Relaxed point defects in ZrNi4Zn (F-43m)

Each is one defect in a periodic cell, named by the atoms that it adds and removes. Nearby atoms may have rearranged, and its site needn't be the most stable one. Unless it was free, the lattice is the bulk crystal's, which may come from another functional.

One interstitial C atom (CNi32Zn8Zr8), relaxed in r2SCAN with the lattice free:
49
Lattice="-6.7732 -0.0649 6.7732 0 6.7083 6.7083 -6.7083 0 -6.7083" pbc="T T T"
Ni -7.549 0.809 -4.176
Zr -10.048 0.01 -3.248
Ni -5.89 0.809 -2.518
Zn -8.144 1.914 -1.922
C -9.274 0.784 -0.793
Ni -4.219 0.802 -0.81
Ni -5.89 2.509 -0.818
Ni -7.549 4.167 -0.818
Ni -11.098 0.732 -0.741
Zr -6.818 0.01 -0.018
Zr -10.048 3.24 -0.018
Zr -3.4 3.27 0.042
Zr -6.788 6.658 0.042
Ni -2.548 0.802 0.861
Ni -7.584 2.474 0.895
Ni -5.925 4.133 0.881
Ni -9.326 0.732 1.032
Zn -11.785 1.577 1.718
Zn -5.078 1.59 1.72
Zn -8.468 4.98 1.72
Ni -2.54 2.509 2.532
Ni -10.906 4.155 2.545
Ni -7.613 0.76 2.606
Ni -9.298 2.445 2.606
Ni -4.239 4.133 2.567
Ni -5.925 5.819 2.567
Zr -6.764 3.294 3.406
Zr -3.4 6.658 3.43
Ni -10.985 2.454 4.246
Ni -4.253 2.474 4.226
Ni -2.54 4.168 4.191
Ni -7.584 5.805 4.226
Ni -5.964 0.76 4.255
Ni -9.298 4.094 4.255
Zn -8.453 1.605 5.095
Zn -11.785 4.982 5.123
Zn -5.078 4.98 5.11
Ni -5.964 2.445 5.94
Ni -7.613 4.094 5.94
Ni -2.548 5.839 5.898
Ni -9.326 5.668 5.968
Ni -5.903 4.155 7.548
Ni -7.604 2.454 7.627
Ni -4.217 5.841 7.567
Ni -11.023 5.743 7.665
Zn -8.481 4.982 8.427
Ni -5.903 5.86 9.254
Zr -6.678 3.38 10.028
Ni -7.604 5.781 10.954
